Relaxed structures from a DFT study of an O vacancy in amorphous In-Ga-Zn oxide (In:Ga:Zn = 2:1:1)

They can include metastable forms and reference structures, such as a clean host or a free molecule. Learned potentials proposed many of the starting structures, and made any amorphous part.

A periodic cell (Ga18In36O98Zn18, charge +2), relaxed in r2SCAN:
170
Lattice="13.1053 0 0 0 13.1053 0 0 0 13.1053" pbc="T T T"
O 4.954 11.147 0.019
O 2.148 2.042 0.172
O 2.432 5.67 0.291
In 8.53 12.931 0.271
O 9.117 4.213 0.41
O 10.598 6.656 0.378
In 2.87 10.862 0.391
Zn 11.675 11.394 0.352
O 12.432 1.038 0.495
In 11.201 4.54 0.509
O 6.439 0.297 0.595
Ga 1.078 0.566 0.677
In 4.535 5.495 0.789
In 8.152 6.079 0.831
Ga 8.976 9.697 0.792
O 7.914 8.175 0.991
In 5.975 2.248 1.107
In 1.074 6.928 1.301
O 1.86 9.201 1.254
O 10.242 12.315 1.345
O 4.743 8.54 1.546
O 12.836 5.332 1.622
O 8.829 1.454 1.845
In 10.909 1.233 1.873
O 6.238 6.055 1.957
O 12.601 11.22 2.01
In 5.596 11.799 1.957
In 2.746 2.545 2.11
O 12.621 8.116 2.205
O 4.46 1.389 2.331
Ga 0.391 9.709 2.283
O 11.07 3.329 2.39
O 6.995 3.391 2.374
O 9.888 9.601 2.42
O 3.571 11.195 2.401
O 1.605 0.478 2.471
O 3.939 4.255 2.5
In 10.622 7.615 2.52
In 6.534 8.306 2.632
O 6.986 10.401 2.602
In 8.995 3.611 2.841
O 9.273 5.967 2.781
In 3.263 9.046 2.972
O 1.091 2.995 3.246
O 2.232 7.121 3.199
In 10.812 11.381 3.214
Zn 8.15 0.715 3.476
In 12.72 4.409 3.454
O 6.432 12.996 3.54
Zn 2.34 12.127 3.649
O 11.59 0.515 3.741
In 5.917 4.538 3.704
Zn 3.092 5.38 3.737
O 1.417 10.04 3.863
Ga 5.059 1.049 4.069
In 0.389 1.248 4.162
Zn 7.518 11.226 4.246
O 9.188 12.212 4.292
O 4.766 9.147 4.383
O 6.925 7.587 4.521
O 9.018 2.056 4.62
O 7.853 4.559 4.68
O 10.256 7.878 4.686
O 4.673 5.806 4.763
O 3.925 12.857 4.761
O 5.587 2.604 4.89
O 11.52 5.114 4.949
In 8.631 6.487 4.875
O 1.518 5.17 4.956
Ga 1.647 7.048 5.044
O 11.753 10.659 5.028
Zn 10.22 0.611 5.197
Ga 0.21 9.698 5.23
O 1.081 12.727 5.249
Ga 5.09 7.534 5.335
O 0.038 7.851 5.27
Zn 4.64 10.865 5.432
Zn 10.331 9.522 5.748
O 0.121 2.769 5.756
O 6.497 11.057 5.847
O 3.017 7.809 5.931
Ga 1.722 3.691 6.114
O 2.919 2.35 6.204
In 8.039 3.125 6.182
In 11.489 6.864 6.221
In 2.806 0.053 6.569
In 11.712 3.854 6.622
Zn 4.836 2.501 6.723
O 3.301 11.053 6.741
O 9.522 6.218 6.821
O 10.985 0.184 6.91
O 0.641 10.202 6.949
In 12.85 12.185 6.931
O 5.633 7.33 7.042
O 9.241 10.348 7.061
O 9.89 3.166 7.207
Ga 7.441 10.723 7.319
O 6.803 2.014 7.412
O 11.123 8.559 7.426
In 2.537 9.21 7.389
O 4.454 0.646 7.804
O 1.938 4.687 7.779
O 12.273 5.545 7.763
Zn 5.76 5.628 7.812
Zn 6.286 0.218 7.864
O 1.135 0.335 7.906
O 7.444 4.622 7.864
Zn 10.654 1.74 8.183
O 4.851 3.888 8.219
O 1.017 7.799 8.203
O 7.782 12.314 8.222
Ga 8.955 5.517 8.427
In 9.944 12.025 8.389
Ga 0.816 6.034 8.544
O 12.359 2.756 8.633
Zn 5.58 8.446 8.581
In 9.431 8.756 8.712
In 12.654 9.266 8.708
O 7.163 9.523 8.668
O 11.972 11.342 8.719
Ga 3.163 3.887 8.917
Zn 6.704 3.168 9.002
O 3.854 9.194 8.99
Ga 0.725 1.691 9.053
O 8.438 7.085 9.363
Zn 3.541 0.562 9.505
O 10.059 0.708 9.643
O 2.414 2.327 9.586
O 5.627 6.618 9.651
O 9.795 4.696 9.858
O 9.355 10.581 9.872
In 11.775 4.299 10.006
O 2.668 12.024 10.025
Ga 3.78 10.588 10.139
O 0.398 5.361 10.232
O 11.212 8.595 10.227
O 5.431 11.348 10.337
O 0.806 9.834 10.361
O 2.53 7.054 10.483
O 0.236 0.884 10.611
O 7.674 2.751 10.571
O 3.426 4.58 10.649
In 7.433 10.702 10.641
Ga 8.597 1.189 10.685
Ga 4.18 6.326 10.745
Ga 7.151 7.063 10.721
In 0.686 11.928 10.739
O 4.52 1.224 11.05
Zn 10.84 10.473 11.029
Ga 1.762 8.536 11.22
O 7.552 12.864 11.155
O 6.75 8.785 11.302
Zn 8.653 4.19 11.521
In 11.59 1.176 11.654
Zn 1.585 5.698 11.678
O 11.856 11.972 11.652
In 3.397 2.765 11.79
O 3.27 9.578 11.764
In 5.557 12.797 11.849
O 11.661 3.403 11.878
O 7.641 5.814 11.904
In 11.553 7.889 12.165
O 9.617 1.231 12.255
O 4.907 6.831 12.326
O 0.526 7.61 12.345
In 5.252 8.896 12.704
O 1.48 12.17 12.797
O 10.647 9.653 12.864
O 8.086 10.923 12.866
O 4.871 3.541 13.054

A periodic cell (Ga18In36O98Zn18, charge +2), relaxed in HSE06:
170
Lattice="13.1053 0 0 0 13.1053 0 0 0 13.1053" pbc="T T T"
O 4.945 11.153 0.034
O 2.142 2.063 0.19
O 2.424 5.691 0.295
In 8.536 12.936 0.277
O 9.111 4.232 0.4
O 10.631 6.66 0.354
In 2.879 10.86 0.418
Zn 11.652 11.371 0.355
O 12.439 1.042 0.513
In 11.188 4.551 0.499
O 6.446 0.301 0.601
Ga 1.085 0.579 0.704
In 4.523 5.479 0.784
In 8.13 6.072 0.823
Ga 8.985 9.686 0.772
O 7.94 8.161 1.01
In 5.94 2.235 1.111
In 1.063 6.92 1.307
O 1.866 9.207 1.269
O 10.244 12.32 1.351
O 4.759 8.564 1.549
O 12.836 5.316 1.606
O 8.851 1.451 1.842
In 10.921 1.224 1.889
O 6.231 6.038 1.933
O 12.586 11.189 2.009
In 5.603 11.776 1.958
In 2.723 2.565 2.123
O 12.621 8.101 2.208
O 4.427 1.404 2.324
Ga 0.391 9.694 2.295
O 11.052 3.331 2.367
O 6.985 3.368 2.362
O 9.902 9.593 2.392
O 3.579 11.19 2.417
O 1.594 0.491 2.496
O 3.921 4.263 2.492
In 10.617 7.614 2.505
In 6.543 8.305 2.619
O 6.97 10.393 2.627
In 8.982 3.593 2.804
O 9.279 5.966 2.758
In 3.265 9.04 2.974
O 2.226 7.128 3.204
In 10.802 11.363 3.203
O 1.07 2.992 3.262
In 12.695 4.392 3.42
Zn 8.142 0.719 3.469
O 6.414 13.006 3.52
O 11.603 0.534 3.744
In 5.915 4.514 3.692
Zn 3.107 5.396 3.749
Zn 2.342 12.138 3.657
O 1.41 10.032 3.868
Ga 5.035 1.049 4.051
In 0.389 1.253 4.196
Zn 7.506 11.24 4.259
O 9.187 12.211 4.27
O 4.746 9.129 4.394
O 6.938 7.587 4.498
O 9.012 2.053 4.612
O 7.852 4.551 4.658
O 4.705 5.81 4.741
O 10.249 7.859 4.671
In 8.633 6.475 4.842
O 3.911 12.873 4.77
O 5.531 2.614 4.857
O 11.553 5.105 4.933
O 1.555 5.172 4.976
O 11.732 10.619 4.992
Ga 1.644 7.047 5.05
Zn 10.222 0.601 5.186
Ga 0.199 9.696 5.228
Ga 5.116 7.526 5.326
O 0.039 7.849 5.285
O 1.072 12.741 5.278
Zn 4.633 10.849 5.446
O 0.128 2.77 5.785
Zn 10.333 9.499 5.759
O 3 7.808 5.95
O 6.488 11.052 5.862
Ga 1.72 3.702 6.137
O 2.907 2.358 6.247
In 8.085 3.149 6.174
In 11.484 6.856 6.199
In 2.81 0.056 6.582
In 11.72 3.866 6.612
Zn 4.83 2.525 6.709
O 3.278 11.053 6.733
O 9.532 6.175 6.781
O 10.998 0.163 6.897
O 0.627 10.202 6.944
O 5.635 7.33 7.037
In 12.864 12.188 6.965
O 9.223 10.308 7.073
O 9.926 3.134 7.181
Ga 7.432 10.714 7.333
O 6.806 2.05 7.359
O 11.116 8.529 7.433
In 2.523 9.213 7.385
O 12.288 5.549 7.726
Zn 6.309 0.248 7.793
O 4.463 0.637 7.805
O 1.935 4.691 7.807
Zn 5.772 5.635 7.828
O 1.142 0.331 7.925
O 7.465 4.637 7.864
Zn 10.698 1.717 8.171
O 4.851 3.898 8.227
O 1.015 7.811 8.237
O 7.796 12.33 8.164
Ga 8.97 5.545 8.415
In 9.926 12.02 8.367
Ga 0.801 6.04 8.544
Zn 5.558 8.453 8.569
O 12.374 2.752 8.661
In 9.447 8.777 8.726
In 12.65 9.266 8.701
O 7.131 9.546 8.694
O 11.923 11.307 8.683
Ga 3.165 3.885 8.927
Zn 6.73 3.17 8.975
O 3.837 9.218 8.982
Ga 0.738 1.684 9.075
O 8.438 7.112 9.342
Zn 3.57 0.566 9.515
O 10.043 0.691 9.61
O 2.422 2.328 9.606
O 5.621 6.633 9.665
O 9.821 4.734 9.841
O 9.338 10.589 9.876
In 11.778 4.282 10.018
O 2.681 12.032 10.049
Ga 3.784 10.594 10.148
O 0.363 5.389 10.234
O 11.218 8.607 10.223
O 0.8 9.854 10.366
O 5.433 11.332 10.38
O 7.708 2.74 10.54
O 2.537 7.066 10.504
O 0.235 0.871 10.623
Ga 8.608 1.166 10.672
O 3.421 4.576 10.661
Ga 7.156 7.082 10.711
In 7.43 10.691 10.666
Ga 4.178 6.318 10.757
In 0.732 11.935 10.806
Zn 10.861 10.497 10.997
O 4.507 1.207 11.094
Ga 1.756 8.55 11.216
O 7.545 12.858 11.153
O 6.748 8.784 11.338
Zn 8.645 4.201 11.497
In 11.61 1.171 11.681
Zn 1.571 5.723 11.677
O 11.89 11.966 11.663
In 3.397 2.758 11.802
O 3.264 9.587 11.774
O 11.648 3.4 11.884
O 7.656 5.836 11.888
In 5.566 12.79 11.865
O 9.634 1.189 12.233
In 11.56 7.902 12.151
O 4.893 6.824 12.339
O 0.523 7.634 12.35
In 5.218 8.886 12.698
O 10.639 9.652 12.834
O 1.515 12.187 12.834
O 8.089 10.933 12.882
O 4.867 3.536 13.054

A periodic cell (Ga18In36O98Zn18, charge +2), relaxed in r2SCAN:
170
Lattice="13.1053 0 0 0 13.1053 0 0 0 13.1053" pbc="T T T"
O 2.17 2.057 0.147
O 2.432 5.728 0.281
O 9.121 4.248 0.418
O 10.564 6.712 0.425
In 2.93 10.896 0.407
Zn 11.652 11.421 0.36
In 8.559 13.057 0.376
O 6.439 0.426 0.529
O 12.475 1.07 0.505
In 11.207 4.584 0.525
O 7.793 11.136 0.577
Ga 1.116 0.575 0.669
In 4.54 5.551 0.783
In 8.184 6.138 0.824
O 7.865 8.234 1.024
Ga 8.929 9.767 0.97
In 5.916 2.32 1.082
O 1.883 9.226 1.245
In 1.07 6.968 1.299
O 10.311 12.403 1.382
O 4.779 8.532 1.535
O 12.824 5.387 1.656
In 5.913 11.629 1.819
In 10.994 1.293 1.927
O 8.915 1.541 1.866
O 6.258 6.042 1.964
O 12.614 11.236 1.996
In 2.728 2.588 2.09
O 12.619 8.163 2.185
O 4.436 1.467 2.326
Ga 0.421 9.741 2.278
O 6.99 3.359 2.404
O 11.087 3.386 2.404
O 3.692 11.181 2.376
O 1.633 0.48 2.463
O 3.933 4.29 2.461
O 9.941 9.616 2.519
In 10.648 7.615 2.58
In 6.512 8.206 2.707
In 8.995 3.661 2.824
O 9.254 5.991 2.805
In 3.302 9.072 2.951
O 6.837 10.245 3.034
O 1.061 2.993 3.21
O 2.236 7.149 3.199
In 10.849 11.44 3.239
O 6.486 13.011 3.411
Zn 8.164 0.805 3.471
In 12.725 4.432 3.483
Zn 2.431 12.141 3.578
In 5.904 4.501 3.726
Zn 3.059 5.384 3.702
O 11.641 0.539 3.78
O 1.443 10.05 3.858
Ga 5.082 1.006 3.997
In 0.454 1.25 4.189
O 9.208 12.282 4.304
Zn 7.518 11.383 4.356
O 4.687 9.08 4.485
O 9.059 2.098 4.62
O 6.865 7.493 4.604
O 7.838 4.548 4.704
O 10.248 7.848 4.722
O 3.952 12.838 4.739
O 4.62 5.73 4.771
O 5.625 2.534 4.892
O 1.476 5.172 4.92
In 8.615 6.467 4.929
O 11.503 5.123 4.977
Ga 1.624 7.053 5.027
O 11.775 10.688 5.048
Zn 10.248 0.664 5.206
Ga 0.236 9.722 5.226
O 1.097 12.696 5.237
O 0.021 7.872 5.259
Ga 5.007 7.444 5.385
Zn 4.635 10.863 5.358
O 0.115 2.79 5.742
Zn 10.355 9.518 5.709
O 2.981 7.705 6.009
O 6.402 11.467 5.979
O 2.898 2.347 6.128
Ga 1.722 3.704 6.098
In 8.027 3.092 6.185
In 11.492 6.859 6.251
In 2.792 0.008 6.549
In 11.704 3.842 6.637
Zn 4.813 2.438 6.69
O 3.317 11.017 6.717
O 10.962 0.18 6.918
O 9.509 6.233 6.881
In 12.827 12.18 6.921
O 0.642 10.203 6.959
O 9.209 10.353 6.962
O 5.574 7.206 7.074
O 9.88 3.17 7.23
Ga 7.42 10.655 7.219
O 6.865 1.882 7.395
O 11.124 8.575 7.431
In 2.524 9.198 7.38
Zn 6.263 0.055 7.547
O 4.438 0.625 7.736
O 1.943 4.686 7.765
O 12.266 5.535 7.785
O 1.101 0.352 7.867
O 7.439 4.531 7.902
Zn 5.762 5.532 7.864
Zn 10.63 1.731 8.206
O 4.854 3.788 8.212
O 0.994 7.796 8.218
In 9.91 11.981 8.345
O 7.679 12.146 8.357
Ga 8.937 5.455 8.454
Ga 0.818 6.028 8.548
O 7.106 9.393 8.483
Zn 5.482 8.36 8.562
O 12.342 2.747 8.65
In 9.446 8.673 8.692
In 12.653 9.273 8.733
O 11.931 11.323 8.701
Ga 3.162 3.869 8.901
Ga 0.722 1.681 9.05
Zn 6.702 3.013 8.99
O 3.818 9.19 9.001
O 8.431 7.043 9.378
Zn 3.6 0.543 9.472
O 9.996 0.637 9.597
O 2.416 2.311 9.577
O 5.624 6.605 9.676
O 9.311 10.493 9.811
O 9.775 4.642 9.89
In 11.77 4.302 10.021
O 2.619 12.05 9.968
Ga 3.706 10.602 10.131
O 0.409 5.341 10.231
In 7.289 10.762 10.208
O 5.328 11.445 10.248
O 11.209 8.617 10.266
O 0.815 9.852 10.366
O 2.515 7.076 10.528
O 0.216 0.887 10.611
O 7.645 2.656 10.599
O 3.419 4.593 10.62
Ga 8.581 1.091 10.688
Ga 7.145 7.103 10.733
Ga 4.165 6.336 10.762
In 0.681 11.938 10.764
O 4.557 1.227 11.017
Zn 10.776 10.518 10.999
O 6.792 8.888 11.235
O 7.658 12.679 11.243
Ga 1.745 8.559 11.265
Zn 8.602 4.157 11.535
In 11.611 1.216 11.692
Zn 1.568 5.702 11.683
O 11.842 11.964 11.654
In 3.418 2.762 11.753
O 3.267 9.607 11.767
In 5.62 12.81 11.833
O 11.691 3.436 11.911
O 7.655 5.846 11.909
O 9.628 1.246 12.227
In 11.492 7.993 12.236
O 4.946 6.875 12.312
O 0.471 7.66 12.365
In 5.319 8.932 12.694
O 1.518 12.179 12.793
O 10.455 9.756 12.865
O 4.863 3.618 13
O 5.005 11.14 13.062

A periodic cell (Ga18In36O98Zn18, charge +2), relaxed in HSE06:
170
Lattice="13.1053 0 0 0 13.1053 0 0 0 13.1053" pbc="T T T"
O 2.17 2.075 0.165
O 2.428 5.744 0.285
O 9.12 4.267 0.404
O 10.597 6.715 0.413
In 2.935 10.895 0.432
Zn 11.636 11.401 0.367
In 8.57 13.065 0.38
O 6.455 0.435 0.525
O 12.486 1.085 0.53
In 11.196 4.594 0.522
O 7.815 11.15 0.591
Ga 1.125 0.589 0.696
In 4.534 5.533 0.779
In 8.168 6.13 0.816
Ga 8.938 9.767 0.964
In 5.901 2.309 1.087
O 7.915 8.215 1.058
In 1.061 6.959 1.302
O 1.885 9.229 1.257
O 10.32 12.415 1.391
O 4.795 8.565 1.53
O 12.835 5.36 1.636
In 5.929 11.61 1.811
In 11 1.291 1.944
O 8.928 1.54 1.864
O 6.251 6.043 1.937
O 12.606 11.205 1.999
In 2.716 2.601 2.104
O 12.619 8.139 2.2
O 4.417 1.476 2.315
Ga 0.419 9.719 2.291
O 6.986 3.363 2.381
O 11.071 3.388 2.389
O 3.685 11.173 2.388
O 1.626 0.493 2.487
O 3.921 4.292 2.456
O 9.959 9.617 2.502
In 10.633 7.62 2.565
In 6.519 8.201 2.688
In 8.986 3.651 2.803
O 9.261 5.982 2.789
In 3.305 9.068 2.948
O 6.837 10.235 3.023
O 1.055 2.99 3.232
O 2.231 7.153 3.199
In 10.85 11.43 3.233
O 6.473 13.009 3.392
Zn 8.161 0.798 3.466
In 12.716 4.421 3.456
Zn 2.427 12.145 3.585
In 5.9 4.472 3.722
Zn 3.072 5.399 3.708
O 11.651 0.554 3.783
O 1.433 10.038 3.865
Ga 5.064 0.998 3.978
In 0.452 1.256 4.218
Zn 7.51 11.379 4.346
O 9.209 12.274 4.285
O 4.676 9.07 4.483
O 9.049 2.09 4.616
O 6.879 7.498 4.581
O 7.835 4.537 4.691
O 4.65 5.739 4.744
O 10.239 7.831 4.708
O 3.939 12.849 4.744
O 5.576 2.536 4.858
O 1.504 5.173 4.931
In 8.612 6.455 4.898
O 11.539 5.112 4.962
Ga 1.621 7.053 5.026
O 11.755 10.654 5.024
Zn 10.247 0.652 5.197
Ga 0.222 9.717 5.227
O 0.022 7.868 5.277
O 1.085 12.712 5.266
Ga 5.029 7.444 5.371
Zn 4.629 10.856 5.369
Zn 10.353 9.496 5.722
O 0.123 2.789 5.771
O 2.967 7.714 6.01
O 6.407 11.44 5.97
Ga 1.722 3.714 6.114
O 2.891 2.355 6.17
In 8.07 3.111 6.186
In 11.485 6.85 6.228
In 2.792 0.01 6.559
In 11.711 3.853 6.628
Zn 4.812 2.446 6.683
O 3.293 11.019 6.704
O 9.519 6.185 6.836
O 10.972 0.153 6.906
O 0.628 10.201 6.956
O 9.191 10.312 6.982
In 12.838 12.179 6.953
O 5.56 7.204 7.067
O 9.916 3.133 7.203
Ga 7.407 10.644 7.229
O 6.857 1.911 7.348
O 11.12 8.543 7.439
In 2.511 9.202 7.369
Zn 6.278 0.075 7.524
O 4.442 0.613 7.741
O 12.278 5.538 7.75
O 1.941 4.69 7.787
O 1.106 0.346 7.888
O 7.46 4.546 7.901
Zn 5.772 5.537 7.874
Zn 10.676 1.705 8.195
O 4.853 3.798 8.22
O 0.995 7.806 8.248
In 9.892 11.972 8.327
O 7.675 12.146 8.336
Ga 8.948 5.488 8.441
Ga 0.804 6.033 8.544
O 7.058 9.417 8.506
Zn 5.451 8.359 8.553
O 12.354 2.742 8.677
In 9.472 8.7 8.716
In 12.653 9.273 8.73
O 11.888 11.288 8.671
Ga 3.163 3.866 8.909
Zn 6.726 3.019 8.967
O 3.794 9.213 8.99
Ga 0.731 1.673 9.071
O 8.429 7.079 9.35
Zn 3.612 0.546 9.485
O 9.962 0.619 9.551
O 2.418 2.314 9.593
O 5.618 6.618 9.687
O 9.295 10.501 9.819
O 9.801 4.687 9.87
In 11.774 4.288 10.029
O 2.619 12.056 9.993
Ga 3.702 10.609 10.133
O 0.38 5.367 10.23
In 7.275 10.766 10.207
O 11.212 8.63 10.268
O 5.323 11.439 10.278
O 0.803 9.867 10.377
O 2.525 7.087 10.549
O 0.212 0.877 10.625
O 7.679 2.653 10.573
O 3.415 4.587 10.632
Ga 8.59 1.074 10.676
Ga 7.148 7.13 10.72
Ga 4.164 6.326 10.774
In 0.712 11.943 10.825
Zn 10.788 10.538 10.983
O 4.542 1.212 11.055
O 7.642 12.681 11.233
Ga 1.737 8.569 11.262
O 6.776 8.896 11.258
Zn 8.602 4.179 11.507
In 11.636 1.223 11.73
Zn 1.559 5.723 11.68
O 11.868 11.962 11.668
In 3.422 2.758 11.768
O 3.259 9.619 11.775
In 5.624 12.807 11.848
O 11.676 3.437 11.916
O 7.676 5.878 11.891
O 9.648 1.201 12.204
In 11.494 8.002 12.228
O 4.931 6.867 12.325
O 0.466 7.678 12.371
In 5.271 8.926 12.675
O 1.545 12.196 12.83
O 10.456 9.755 12.851
O 4.865 3.61 13.005
O 4.999 11.148 13.077

A periodic cell (Ga18In36O98Zn18, charge +2), relaxed in r2SCAN:
170
Lattice="13.1053 0 0 0 13.1053 0 0 0 13.1053" pbc="T T T"
O 2.166 2.048 0.181
O 2.446 5.705 0.297
O 9.103 4.269 0.419
O 10.596 6.727 0.409
In 2.816 10.939 0.364
Zn 11.78 11.462 0.427
In 8.595 13.074 0.434
O 12.442 1.168 0.549
In 11.19 4.613 0.528
O 6.48 0.355 0.57
Ga 1.065 0.596 0.678
In 4.551 5.534 0.77
In 8.197 6.162 0.818
O 7.942 8.248 1.033
Ga 8.913 9.832 1.034
In 5.954 2.296 1.096
O 1.852 9.245 1.243
In 1.052 6.946 1.304
O 4.761 8.602 1.498
O 10.342 12.421 1.453
O 12.843 5.35 1.646
O 8.894 1.534 1.927
O 6.251 6.087 1.94
In 5.586 11.857 1.928
In 10.988 1.316 2.006
In 2.748 2.542 2.125
O 12.666 11.269 2.092
O 4.478 1.392 2.334
O 12.634 8.139 2.275
Ga 0.409 9.723 2.321
O 6.992 3.382 2.401
O 11.066 3.41 2.433
O 7.091 10.455 2.414
O 3.574 11.234 2.371
O 1.618 0.508 2.478
O 3.96 4.251 2.477
In 10.626 7.674 2.537
In 6.508 8.319 2.624
O 9.895 9.683 2.601
O 9.271 6.017 2.8
In 8.989 3.685 2.854
In 3.271 9.069 2.928
O 2.244 7.14 3.171
O 1.1 3.022 3.26
In 10.895 11.47 3.303
Zn 8.161 0.776 3.541
In 12.733 4.444 3.488
O 6.462 13.011 3.504
Zn 2.357 12.145 3.648
In 5.925 4.561 3.702
Zn 3.083 5.382 3.69
O 11.642 0.575 3.861
O 1.455 10.042 3.89
Ga 5.092 1.062 4.075
Zn 7.613 11.226 4.103
In 0.46 1.288 4.235
O 4.805 9.156 4.307
O 9.219 12.268 4.328
O 6.931 7.612 4.515
O 9.032 2.083 4.675
O 7.854 4.584 4.694
O 4.66 5.828 4.716
O 10.275 7.893 4.72
O 3.967 12.863 4.765
O 5.638 2.6 4.922
O 1.533 5.196 4.942
In 8.639 6.516 4.897
O 11.529 5.132 4.988
Ga 1.662 7.073 5.014
O 11.809 10.713 5.104
Zn 10.226 0.654 5.287
Ga 5.083 7.546 5.304
O 0.058 7.869 5.288
Ga 0.25 9.713 5.269
O 1.127 12.718 5.255
Zn 4.684 10.876 5.397
O 6.575 10.984 5.676
O 0.133 2.814 5.78
Zn 10.375 9.541 5.767
O 3.033 7.859 5.88
O 2.93 2.362 6.135
Ga 1.743 3.721 6.114
In 8 3.128 6.203
In 11.505 6.877 6.25
In 2.825 0.043 6.579
Zn 4.825 2.483 6.74
In 11.697 3.858 6.655
O 3.361 11.043 6.725
O 9.521 6.244 6.849
O 10.983 0.154 6.983
O 5.572 7.3 7.019
O 0.663 10.217 6.994
In 12.864 12.187 6.952
O 9.316 10.388 7.101
O 9.868 3.164 7.215
Ga 7.496 10.672 7.156
O 11.164 8.597 7.42
In 2.535 9.213 7.374
O 6.801 1.97 7.458
O 1.949 4.705 7.773
Zn 5.727 5.62 7.82
O 12.262 5.552 7.801
O 1.113 0.417 7.863
O 4.404 0.664 7.865
O 7.411 4.613 7.857
Zn 6.232 0.197 7.951
Zn 10.611 1.746 8.221
O 4.827 3.873 8.227
O 1.025 7.799 8.205
O 7.664 12.169 8.274
Ga 8.91 5.528 8.433
Zn 5.492 8.435 8.537
O 7.096 9.475 8.479
In 9.994 11.973 8.482
Ga 0.816 6.04 8.56
O 12.305 2.783 8.655
In 9.53 8.692 8.792
In 12.643 9.228 8.798
O 12.073 11.375 8.818
Ga 3.139 3.886 8.934
Zn 6.666 3.167 9.018
O 3.791 9.198 9.013
Ga 0.67 1.712 9.073
O 8.358 7.103 9.329
Zn 3.424 0.522 9.551
O 9.951 0.686 9.626
O 2.358 2.348 9.621
O 5.59 6.647 9.644
O 9.744 4.697 9.859
O 9.322 10.518 9.926
In 11.739 4.369 10.008
O 2.447 12.011 9.985
O 11.206 8.275 10.13
Ga 3.614 10.624 10.119
O 0.432 5.311 10.23
In 7.234 10.8 10.175
O 5.241 11.451 10.255
O 2.499 7.082 10.537
O 0.7 9.796 10.485
O 0.116 0.883 10.598
O 7.609 2.77 10.607
O 3.424 4.604 10.649
Ga 8.517 1.189 10.686
Ga 7.106 7.148 10.716
In 0.4 11.893 10.663
Ga 4.154 6.358 10.751
O 7.487 12.818 11.024
O 4.439 1.199 11.07
O 6.713 8.924 11.211
Ga 1.718 8.535 11.315
Zn 8.607 4.231 11.529
Zn 10.051 10.885 11.634
In 11.542 1.264 11.737
Zn 1.563 5.696 11.7
O 11.62 12.084 11.736
In 3.387 2.791 11.79
O 3.225 9.623 11.777
In 5.572 12.822 11.835
O 11.625 3.475 11.893
O 7.655 5.912 11.899
In 11.498 8.001 12.139
O 9.531 1.294 12.243
O 4.93 6.887 12.306
O 0.473 7.59 12.39
In 5.227 8.973 12.644
O 1.329 12.165 12.799
O 8.414 11.087 12.882
O 4.887 3.585 13.018
O 10.693 9.684 13.052
O 4.935 11.209 13.1
